Relaxed structures: amorphous Ta68B26W6

A learned potential made each cell by melting and quenching, and DFT then relaxed it at 0 K.

A cell of the glass, with its volume free (26 B, 68 Ta and 6 W atoms), relaxed in r2SCAN:
100
Lattice="11.4734 0 0 0 11.4734 0 0 0 11.4734" pbc="T T T"
Ta 8.337 11.168 0.007
Ta 7.889 3.634 0.062
Ta 2.901 0.221 0.375
W 3.636 8.819 0.412
B 8.15 8.664 0.529
W 10.043 1.998 0.557
Ta 10.369 8.783 0.617
B 4.897 1.604 0.882
Ta 7.106 6.305 0.994
Ta 9.888 5.455 1.142
Ta 0.918 4.071 1.262
Ta 6.046 8.815 1.414
B 10.4 11.066 1.424
Ta 5.478 4.048 1.608
Ta 0.895 1.278 1.804
Ta 1.128 7.29 1.803
Ta 7.072 1.592 1.895
Ta 1.091 10.053 1.878
B 3.189 4.452 2.022
W 5.052 11.218 2.166
B 9.344 0.722 2.284
Ta 4.191 6.705 2.311
Ta 8.11 10.26 2.517
Ta 3.555 2.183 2.697
B 2.79 0.038 2.791
B 2.136 5.49 2.9
Ta 9.036 7.497 2.877
Ta 8.263 4.314 3.108
Ta 10.39 2.595 3.232
Ta 3.335 9.244 3.277
Ta 11.158 5.596 3.63
B 6.466 0.154 3.826
B 1.018 8.699 3.773
Ta 6.569 6.305 3.913
Ta 10.634 10.628 3.856
Ta 5.912 9.095 4.155
Ta 1.563 3.636 4.291
Ta 4.135 4.743 4.329
Ta 5.912 2.457 4.408
Ta 8.477 0.97 4.551
B 4.442 7.359 4.56
Ta 1.557 0.889 4.742
Ta 4.211 0.107 4.791
Ta 2.216 6.864 4.76
B 3.547 2.505 5.033
B 10.117 4.173 5.13
Ta 8.514 9.029 5.05
Ta 9.037 6.185 5.598
Ta 11.087 8.023 5.598
B 6.157 4.921 5.671
Ta 1.722 9.766 5.773
Ta 7.951 3.45 5.86
B 11.385 11.106 5.972
Ta 10.717 1.988 6.083
Ta 6.638 11.064 6.131
Ta 0.43 5.14 6.448
B 2.782 5.064 6.374
Ta 4.302 9.169 6.443
B 2.885 0.021 6.693
Ta 4.652 6.399 6.73
B 6.659 1.796 6.935
Ta 2.199 2.76 7.042
Ta 9.396 10.776 6.959
B 8.387 1.38 7.092
Ta 5.014 3.57 7.065
B 9.407 8.411 7.148
Ta 7.092 8.495 7.526
W 9.725 4.098 7.629
Ta 2.001 7.491 7.593
Ta 7.185 5.659 7.689
Ta 0.91 0.483 7.757
Ta 4.647 0.854 7.854
B 11.464 2.706 8.191
Ta 10.506 6.733 8.226
Ta 0.002 9.445 8.162
B 5.384 9.98 8.471
Ta 7.55 3.066 8.73
B 0.749 4.181 8.756
Ta 2.849 4.992 8.778
Ta 7.283 11.398 8.834
Ta 2.89 10.367 8.901
Ta 9.836 1.221 9.135
B 3.829 2.809 9.058
Ta 4.279 7.858 9.225
Ta 9.156 9.103 9.539
B 3.59 1.239 9.865
Ta 1.303 2.099 10.048
Ta 5.526 5.09 9.955
Ta 8.576 6.154 10.122
Ta 10.496 3.903 10.234
W 6.631 8.536 10.255
W 5.761 2.208 10.429
B 1.385 4.405 10.462
Ta 1.48 8.625 10.499
Ta 0.159 6.369 10.712
Ta 5.257 10.994 10.691
Ta 11.453 11.111 10.804
Ta 3.342 3.179 11.429
Ta 3.031 5.963 11.383
B 5.122 7.102 11.411

A cell of the glass, with its volume free (26 B, 68 Ta and 6 W atoms), relaxed in r2SCAN:
100
Lattice="11.4717 0 0 0 11.4717 0 0 0 11.4717" pbc="T T T"
Ta 3.084 5.073 0.344
Ta 0.105 8.651 0.402
B 0.3 2.141 0.499
Ta 2.576 2.415 0.819
Ta 7.766 2.67 0.757
B 9.458 4.716 0.902
B 1.09 6.483 0.863
B 5.296 5.103 1.027
B 9.441 8.352 1.125
W 0.971 11.461 1.112
Ta 4.424 8.86 1.319
B 2.111 9.413 1.424
Ta 6.715 0.117 1.541
Ta 0.565 4.27 1.514
W 3.843 0.123 1.59
Ta 7.313 8.367 1.662
Ta 9.669 10.49 1.674
Ta 7.413 5.265 1.92
Ta 5.199 3.081 2.02
B 8.707 1.106 2.101
Ta 10.556 6.599 2.071
Ta 4.735 6.439 2.625
Ta 1.969 7.243 2.697
Ta 10.848 1.476 2.771
B 3.553 1.908 2.995
Ta 9.776 3.941 3.184
Ta 0.329 9.714 3.302
Ta 2.767 4.044 3.424
Ta 5.858 9.728 3.482
Ta 2.972 9.968 3.539
Ta 7.472 2.499 3.636
Ta 9.167 8.618 3.818
B 0.575 3.347 3.867
W 8.317 11.25 3.902
Ta 1.76 1.186 4.103
B 7.741 4.759 4.111
B 11.401 7.533 4.064
Ta 5.327 0.765 4.183
Ta 6.981 6.927 4.321
B 3.082 6.097 4.42
B 9.36 1.633 4.608
Ta 5.43 4.575 4.647
W 9.604 6.082 4.704
Ta 0.72 5.518 4.987
Ta 4.506 7.845 5.135
B 1.561 3.249 5.422
B 1.322 10.549 5.42
Ta 2.028 8.157 5.592
Ta 10.646 11.454 5.565
B 8.911 9.832 5.689
Ta 3.841 2.353 5.751
Ta 10.681 2.97 5.811
Ta 3.621 10.775 6.002
Ta 10.941 8.482 6.178
Ta 6.525 9.814 6.182
Ta 7.772 1.155 6.27
Ta 8.011 4.303 6.292
B 5.477 0.748 6.621
Ta 3.148 4.933 6.556
Ta 8.42 7.543 6.7
Ta 1.472 1.299 6.942
Ta 5.922 6.389 6.939
B 3.626 7.055 7.156
Ta 10.397 5.719 7.41
Ta 5.758 3.088 7.647
Ta 9.088 10.253 7.848
W 1.113 10.191 7.863
B 9.735 3.552 8.014
Ta 0.797 3.914 8.099
Ta 1.483 7.044 8.052
Ta 4 8.999 8.122
Ta 10.44 1.309 8.254
Ta 3.84 0.475 8.405
Ta 6.627 11.425 8.571
Ta 7.852 5.426 8.855
Ta 6.929 8.328 8.919
Ta 10.225 8.084 8.983
Ta 4.435 6.05 9.102
Ta 3.352 3.201 9.153
Ta 7.967 2.538 9.345
B 2.26 5.269 9.529
B 8.772 0.264 9.585
B 0.931 8.689 9.7
Ta 1.258 1.416 9.889
B 4.746 8.145 10.02
W 11.005 10.632 10.059
Ta 10.395 3.628 10.431
B 1.422 3.907 10.445
Ta 0.258 6.012 10.371
Ta 5.86 4.113 10.645
Ta 2.459 10.318 10.591
B 7.42 0.616 10.717
Ta 5.444 10.189 10.653
Ta 5.143 1.507 10.823
Ta 8.412 9.76 10.798
B 8.221 4.523 11.028
Ta 2.695 7.622 11.006
Ta 8.889 6.737 11.116
Ta 6 6.882 11.335
Ta 9.805 1.106 11.415

A cell of the glass, with its volume free (26 B, 68 Ta and 6 W atoms), relaxed in r2SCAN:
100
Lattice="11.4646 0 0 0 11.4646 0 0 0 11.4646" pbc="T T T"
Ta 9.391 4.104 0.037
Ta 1.747 0.464 0.222
Ta 6.094 1.959 0.2
B 4.029 6.981 0.5
B 1.094 9.697 0.602
Ta 6.046 10.557 0.652
Ta 0.233 5.419 1.144
B 4.776 5.464 1.088
Ta 8.436 1.151 1.256
Ta 10.699 10.936 1.301
Ta 11.015 2.381 1.388
Ta 2.221 3.163 1.506
Ta 6.954 4.535 1.545
Ta 3.29 9.263 1.613
Ta 8.502 9.213 1.713
Ta 5.999 7.495 1.787
W 3.756 0.613 2.098
Ta 2.707 6.192 2.319
B 6.051 0.838 2.352
B 1.326 1.141 2.358
Ta 0.286 8.327 2.365
Ta 9.477 6.303 2.467
Ta 4.674 3.228 2.628
B 6.947 2.325 2.672
B 4.413 7.981 3.213
Ta 5.597 10.041 3.335
Ta 9.063 3.337 3.443
Ta 0.515 4.125 3.48
B 10.342 10.054 3.515
Ta 1.293 10.637 3.547
B 0.595 6.441 3.596
Ta 8.065 0.089 3.662
Ta 10.78 1.096 3.753
B 2.889 4.241 3.782
Ta 4.786 5.772 4.022
Ta 8.459 8.703 4.185
Ta 2.386 1.967 4.269
Ta 7.559 5.962 4.256
Ta 2.69 8.221 4.482
Ta 5.376 1.186 4.682
Ta 6.561 3.527 4.689
Ta 10.267 5.609 5.162
Ta 5.782 8.053 5.228
Ta 11.37 8.168 5.152
W 1.887 5.61 5.392
Ta 3.495 10.892 5.356
B 1.138 0.528 5.649
Ta 0.041 2.733 5.811
Ta 10.194 10.75 5.79
Ta 8.717 1.552 6.017
Ta 3.99 3.895 5.965
B 3.845 6.796 6.083
Ta 6.826 10.469 6.24
Ta 8.578 7.666 6.447
Ta 8.255 4.148 6.625
B 0.24 4.703 6.703
B 2.212 7.587 6.66
Ta 1.329 9.939 6.76
B 4.835 0.006 7.134
Ta 2.998 1.586 7.137
Ta 5.959 5.784 7.118
Ta 6.172 2.088 7.327
Ta 4.209 9.013 7.322
W 0.303 6.647 7.502
Ta 11.458 1.064 7.888
Ta 1.83 3.972 8.208
Ta 10.234 8.99 8.2
B 8.37 2.289 8.272
Ta 10.261 3.776 8.344
Ta 8.46 11.367 8.288
Ta 3.542 6.424 8.389
Ta 8.538 6.071 8.54
Ta 6.887 8.376 8.782
W 4.661 4.013 8.866
Ta 2.915 11.037 8.947
Ta 1.652 8.485 8.961
W 5.656 11.297 9.241
B 1.721 1.479 9.323
B 1.611 6.058 9.347
B 7.219 1.589 9.423
B 5.572 2.119 9.455
Ta 7.242 3.915 9.739
B 9.125 7.881 9.72
Ta 0.065 10.741 9.858
Ta 10.972 6.055 9.987
Ta 9.594 1.52 10.296
Ta 4.459 8.729 10.431
Ta 3.535 2.162 10.493
Ta 0.594 3.157 10.475
W 5.723 6.212 10.5
B 7.458 0.392 10.639
Ta 8.579 9.964 10.671
B 2.381 9.831 10.862
Ta 2.929 5.025 10.966
B 6.73 8.44 11.236
B 3.889 10.958 11.213
Ta 10.714 8.407 11.284
Ta 8.231 6.719 11.367
Ta 1.845 7.519 11.377
B 5.127 4.111 11.451

A cell of the glass, with its volume free (26 B, 68 Ta and 6 W atoms), relaxed in r2SCAN:
100
Lattice="11.4766 0 0 0 11.4766 0 0 0 11.4766" pbc="T T T"
B 10.058 6.311 0.004
Ta 4.346 2.223 0.195
B 6.97 3.145 0.213
B 7.641 10.163 0.157
Ta 9.262 2.397 0.491
Ta 4.639 10.532 0.535
W 6.362 8.26 0.726
Ta 1.376 2.291 0.993
Ta 2.126 4.862 1.234
Ta 5.756 5.219 1.255
B 8.555 9.07 1.278
Ta 9.629 11.11 1.304
Ta 10.936 8.321 1.476
Ta 1.087 10.969 1.484
B 3.139 0.777 1.653
Ta 8.503 6.821 1.654
Ta 6.726 1.409 1.802
Ta 10.682 4.861 1.771
Ta 2.774 8.616 1.832
B 4.8 7.365 2.077
B 5.166 9.034 2.515
W 7.133 10.153 2.545
Ta 7.942 4.1 2.585
Ta 10.933 1.981 2.768
Ta 3.988 2.763 2.878
Ta 3.794 5.696 3.205
Ta 1.05 6.788 3.348
Ta 4.615 11.184 3.389
B 11.14 11.174 3.498
B 5.818 4.544 3.574
Ta 6.608 7.071 3.636
Ta 9.59 9.062 3.565
Ta 2.021 0.71 3.8
Ta 8.974 0.627 3.949
Ta 1.373 3.97 3.954
Ta 9.701 6.146 4.057
B 5.922 9.334 4.171
Ta 1.317 9.436 4.228
Ta 6.567 2.256 4.309
Ta 4.054 8.185 4.38
Ta 9.595 3.457 4.875
B 11.079 7.917 5.04
B 5.092 6.07 5.194
B 3.206 10.451 5.181
B 2.432 2.379 5.3
Ta 4.336 3.796 5.282
Ta 7.725 10.07 5.345
W 7.194 5.006 5.438
Ta 0.137 1.662 5.59
Ta 10.672 10.416 5.814
B 6.689 0.618 5.868
Ta 2.745 6.376 5.869
Ta 4.253 1.039 5.993
Ta 0.02 5.767 6.082
B 2.808 8.9 6.124
Ta 9.05 7.596 6.277
Ta 5.132 9.988 6.435
B 9.373 5.151 6.541
W 8.947 1.187 6.667
W 6.169 7.461 6.762
Ta 2.014 3.999 6.853
Ta 6.531 2.796 6.963
B 8.673 3.569 7.002
Ta 0.685 8.311 7.182
Ta 2.085 10.656 7.262
B 7.415 9.198 7.365
Ta 4.762 5.224 7.536
Ta 2.026 1.731 7.903
Ta 10.844 3.493 7.949
W 6.801 0.209 7.991
Ta 7.644 5.368 8.132
Ta 3.878 8.059 8.222
Ta 9.56 9.537 8.2
Ta 11.162 0.577 8.42
B 7.904 7.783 8.405
Ta 1.652 6.179 8.749
Ta 10.177 6.348 8.727
Ta 4.574 2.081 8.778
Ta 4.268 10.85 9.091
Ta 8.253 2.761 9.276
B 11.405 8.133 9.396
B 3.916 5.814 9.461
Ta 6.671 9.49 9.543
Ta 6.089 6.839 9.825
B 10.374 2.165 9.938
B 0.661 2.25 9.891
Ta 2.534 3.828 9.974
Ta 5.62 4.17 10.026
Ta 9.041 0.017 10.103
Ta 2.261 9.049 10.23
B 4.65 8.774 10.37
Ta 2.144 0.516 10.49
Ta 11.346 10.1 10.547
Ta 11.085 4.308 10.613
Ta 6.598 0.884 10.693
Ta 9.04 8.286 10.655
B 11.219 0.937 10.967
Ta 8.254 5.03 11.044
Ta 0.745 6.895 11.22
Ta 3.699 6.839 11.356

A cell of the glass, with its volume free (26 B, 68 Ta and 6 W atoms), relaxed in r2SCAN:
100
Lattice="11.4886 0 0 0 11.4886 0 0 0 11.4886" pbc="T T T"
Ta 7.38 0.308 -0.001
B 2.535 10.24 0.009
Ta 3.523 3.627 0.055
Ta 8.42 7.789 0.123
Ta 9.806 5.005 0.294
Ta 1.194 5.377 0.283
Ta 2.395 7.944 0.319
Ta 6.415 5.729 0.494
W 1.718 0.674 0.936
B 4.838 7.555 1.128
Ta 5.943 3.083 1.321
Ta 0.729 9.69 1.441
B 9.341 0.918 1.613
Ta 10.749 7.344 1.633
Ta 11.055 2.432 1.712
Ta 9.229 10.116 1.696
B 5.669 10.854 1.739
W 8.492 3.027 1.785
Ta 4.237 1.089 1.963
Ta 6.62 8.817 1.986
B 11.016 0.118 2.091
Ta 3.704 5.651 2.102
Ta 3.556 9.796 2.241
Ta 1.969 3.312 2.379
Ta 8.238 5.821 2.559
B 5.875 6.649 2.574
Ta 7.334 0.572 2.774
B 4.227 3.449 2.932
B 8.87 8.098 2.892
Ta 11.092 4.898 3.027
Ta 1.53 7.349 3.297
Ta 1.453 0.496 3.468
Ta 11.063 9.546 3.815
W 9.831 0.69 3.984
Ta 5.924 4.832 4.06
Ta 4.384 7.469 4.164
Ta 5.588 10.303 4.21
B 3.734 0.258 4.323
Ta 5.559 1.969 4.298
Ta 8.423 9.793 4.512
Ta 10.061 6.921 4.615
Ta 7.168 7.404 4.557
Ta 8.788 3.15 4.697
Ta 2.999 2.467 4.825
Ta 0.173 2.74 4.814
Ta 2.586 9.707 4.832
Ta 1.218 5.437 5.268
B 10.464 4.704 5.477
B 2.577 0.343 5.725
Ta 7.396 0.69 5.777
Ta 0.297 0.032 5.953
Ta 3.838 4.707 6.188
Ta 0.343 8.559 6.177
B 4.524 9.009 6.173
B 9.854 1.56 6.253
Ta 8.327 5.233 6.369
B 1.735 3.647 6.477
Ta 2.858 7.401 6.491
Ta 4.674 11.48 6.632
Ta 5.93 3.028 6.812
Ta 6.824 9.336 6.795
Ta 5.727 6.486 6.854
Ta 9.272 10.863 7.109
Ta 8.999 7.76 7.232
Ta 11.01 3.414 7.495
Ta 11.141 6.18 7.509
Ta 2.394 1.887 7.604
Ta 2.323 10.349 7.666
B 11.416 10.093 7.847
Ta 8.357 2.282 7.987
B 7.059 4.617 8.176
B 3.79 6.337 8.276
B 11.029 8.493 8.365
Ta 11.228 0.771 8.599
Ta 2.031 4.762 8.578
Ta 4.717 8.673 8.653
Ta 6.676 11.154 8.833
Ta 4.849 4.312 8.976
Ta 1.897 7.633 9.013
B 4.266 10.984 8.979
W 9.095 5.067 9.063
Ta 7.11 6.9 9.258
B 8.953 0.453 9.457
B 3.07 2.787 9.525
Ta 9.12 9.596 9.564
B 11.269 4.717 9.726
B 2.991 9.738 9.871
W 2.551 0.564 10.028
Ta 5.084 1.616 10.005
Ta 0.66 9.837 10.057
W 7.139 3.589 10.211
Ta 10.862 7.162 10.199
Ta 9.625 2.586 10.391
B 6.85 9.249 10.368
Ta 0.897 2.784 10.453
Ta 4.092 6.379 10.602
B 5.898 7.97 11.144
Ta 10.589 0.155 11.243
Ta 4.854 10.242 11.193
B 10.407 9.139 11.485

A cell of the glass, with its volume free (26 B, 68 Ta and 6 W atoms), relaxed in r2SCAN:
100
Lattice="11.4721 0 0 0 11.4721 0 0 0 11.4721" pbc="T T T"
Ta 9.784 7.347 0.02
Ta 4.157 7.388 0.022
Ta 8.274 5.144 0.119
B 5.914 9.18 0.13
W 2.375 2.886 0.295
Ta 8.249 9.768 0.284
W 5.614 5.061 0.376
Ta 6.119 0.183 0.496
Ta 9.562 0.985 0.482
Ta 11.08 9.909 0.889
B 0.196 7.787 1.252
B 0.676 4.163 1.524
Ta 6.98 7.415 1.527
Ta 5.032 2.61 1.688
Ta 2.319 8.468 1.671
Ta 3.366 0.27 1.868
Ta 0.579 1.708 1.853
Ta 2.907 4.986 1.949
Ta 4.96 9.43 2.211
W 7.655 1.567 2.354
Ta 9.73 3.481 2.353
B 8.793 6.002 2.366
B 1.268 10.817 2.371
Ta 11.307 6.034 2.577
B 2.848 2.458 2.7
W 7.007 4.565 2.685
Ta 9.477 8.32 2.728
B 5.498 0.503 2.824
Ta 10.191 11.285 2.942
Ta 4.748 6.559 3.038
B 2.632 10.089 3.458
Ta 7.239 10.401 3.516
B 4.081 1.5 3.725
Ta 0.495 9.04 3.695
Ta 1.084 3.81 3.805
B 3.285 8.459 3.841
Ta 1.826 0.795 4.249
B 8.139 3.219 4.173
Ta 3.908 3.826 4.341
Ta 7.297 7.361 4.255
Ta 9.382 5.257 4.524
Ta 6.17 2.009 4.596
Ta 2.055 6.437 4.556
Ta 4.534 10.743 4.702
Ta 8.664 0.856 4.843
Ta 10.941 2.176 5.104
B 10.938 11.289 5.128
Ta 9.19 9.426 5.403
Ta 6.478 4.912 5.5
Ta 4.392 7.317 5.675
Ta 11.004 7.409 5.774
Ta 2.242 9.183 5.914
B 11.449 9.831 5.892
B 5.123 3.293 6.178
Ta 3.937 1.409 6.459
Ta 1.867 3.166 6.499
Ta 8.753 3.282 6.479
Ta 11.217 4.83 6.728
Ta 6.586 8.557 6.787
Ta 6.808 11.294 6.796
Ta 1.145 0.186 6.942
Ta 8.578 6.409 7.079
Ta 9.774 0.132 7.184
B 5.918 6.404 7.183
Ta 4.143 4.776 7.55
Ta 1.843 6.745 7.645
Ta 4.047 10.379 7.61
Ta 6.554 2.518 7.773
Ta 0.077 9.103 8.002
Ta 11.212 2.302 8.171
B 2.357 8.979 8.434
B 8.791 2.112 8.472
Ta 4.305 7.661 8.531
Ta 8.744 8.981 8.631
Ta 6.669 5.011 8.874
Ta 9.425 4.252 8.997
Ta 10.871 6.6 9.005
Ta 2.496 1.346 9.11
B 1.857 10.512 9.127
Ta 1.457 4.211 9.241
Ta 5.301 0.745 9.264
B 8.629 6.438 9.442
W 6.223 9.736 9.407
Ta 8.059 0.254 9.581
B 2.987 6.01 9.553
Ta 10.993 11.246 9.693
B 4.702 5.711 9.891
B 9.642 2.013 9.955
Ta 4.549 3.258 10.069
B 10.477 9.009 10.12
Ta 6.758 7.314 10.279
B 0.656 1.962 10.505
W 1.221 8.628 10.501
Ta 3.862 10.172 10.647
Ta 7.469 2.727 10.817
B 3.35 5.075 11.008
B 3.878 1.144 11.199
Ta 10.823 3.739 11.244
Ta 1.257 5.997 11.445
Ta 1.589 11.424 11.381
